Relaxed surfaces of Ag8ZnAl7O16 (R-3m)

Miller indices refer to the conventional cell with roughly a = 5.8 Å, c = 36.5 Å. A slab's termination, or an adsorbate's site, needn't be the most stable one. Unless it was free, the lattice is the bulk crystal's, which may come from another functional.

A (01-12) slab with O2H added as an adsorbate (Ag32Al28HO66Zn4), relaxed in RPBE with the first 64 atoms held:
131
Lattice="11.8902 0 0 0 12.8988 0 0 0 23.0288" pbc="T T F"
O 1.37 12.717 5.934
O 4.575 12.717 5.934
O 7.316 12.717 5.934
O 10.52 12.717 5.934
O 1.487 6.191 6.021
O 4.458 6.191 6.021
O 7.432 6.191 6.021
O 10.403 6.191 6.021
Ag 1.453 1.86 6.417
Ag 4.493 1.86 6.417
Ag 7.398 1.86 6.417
Ag 10.438 1.86 6.417
Ag 1.458 8.313 6.422
Ag 4.487 8.313 6.422
Ag 7.403 8.313 6.422
Ag 10.432 8.313 6.422
Zn 2.973 11.68 6.502
Zn 8.918 11.68 6.502
Al 0 5.253 6.652
Al 2.973 5.251 6.651
Al 5.945 5.253 6.652
Al 8.918 5.251 6.651
Al 0 11.705 6.655
Al 5.945 11.705 6.655
O 1.488 3.938 7.04
O 4.457 3.938 7.04
O 7.433 3.938 7.04
O 10.402 3.938 7.04
O 1.401 10.379 7.01
O 4.544 10.379 7.01
O 7.347 10.379 7.01
O 10.489 10.379 7.01
O 0 5.547 8.473
O 2.973 5.545 8.471
O 5.945 5.547 8.473
O 8.918 5.545 8.471
O 0 12.03 8.481
O 5.945 12.03 8.481
O 2.973 12.002 8.578
O 8.918 12.002 8.578
Ag 0 1.175 9.045
Ag 5.945 1.175 9.045
Al 1.486 4.394 9.043
Al 4.459 4.394 9.043
Al 7.431 4.394 9.043
Al 10.404 4.394 9.043
Ag 0 7.626 9.026
Ag 2.973 7.613 9.042
Ag 5.945 7.626 9.026
Ag 8.918 7.613 9.042
Al 1.486 10.844 9.043
Al 4.459 10.844 9.043
Al 7.431 10.844 9.043
Al 10.404 10.844 9.043
Ag 2.973 1.163 9.06
Ag 8.918 1.163 9.06
O 0 9.685 9.508
O 5.945 9.685 9.508
O 0 3.243 9.616
O 2.973 3.242 9.614
O 5.945 3.243 9.616
O 8.918 3.242 9.614
O 2.973 9.657 9.606
O 8.918 9.657 9.606
O 1.482 4.872 10.943
O 4.46 4.872 10.946
O 7.434 4.868 10.942
O 10.406 4.872 10.944
O 1.565 11.328 10.958
O 4.376 11.347 10.963
O 7.512 11.326 10.959
O 10.323 11.327 10.96
Ag 1.495 0.442 11.53
Ag 7.447 0.437 11.534
Ag 10.393 0.44 11.536
Al 0 3.722 11.486
Al 2.978 3.727 11.518
Al 5.939 3.717 11.509
Al 8.919 3.731 11.49
Zn 0 10.127 11.539
Zn 5.941 10.138 11.542
Ag 4.446 0.474 11.569
Ag 1.503 6.918 11.577
Ag 4.443 6.918 11.583
Ag 7.443 6.916 11.576
Ag 10.39 6.921 11.574
Al 2.974 10.171 11.562
Al 8.916 10.163 11.561
O 1.472 2.542 11.964
O 7.444 2.532 11.97
O 10.401 2.543 11.969
O 4.463 2.571 12.058
O 1.577 8.966 12.143
O 4.367 8.968 12.142
O 7.521 8.965 12.143
O 10.311 8.966 12.145
O 6.009 4.116 13.427
O 8.931 4.132 13.469
O 11.878 4.092 13.464
O 2.917 4.152 13.452
O 2.971 10.596 13.59
O 8.917 10.596 13.598
Al 1.473 2.789 13.804
Al 7.451 2.81 13.8
Al 10.407 2.795 13.809
Al 4.436 2.922 13.978
Al 1.477 9.253 13.981
Al 4.463 9.253 13.981
Al 7.42 9.252 13.98
Al 10.41 9.254 13.982
Ag 5.957 6.136 14.091
Ag 11.886 6.134 14.081
O 5.943 10.507 14.063
O 11.889 10.503 14.079
Ag 2.957 12.649 14.099
Ag 8.924 12.653 14.136
Ag 2.956 6.229 14.199
Ag 8.92 6.227 14.179
Ag 5.957 12.616 14.281
Ag 11.887 12.612 14.287
O 2.935 1.83 14.401
O 11.879 1.843 14.434
O 8.926 1.868 14.447
O 5.99 1.858 14.494
O 5.941 8.172 14.47
O 11.887 8.166 14.464
O 2.969 8.345 14.649
O 8.915 8.338 14.646
O 4.412 3.772 15.749
H 5.682 2.436 16.076
O 5.232 3.121 16.676
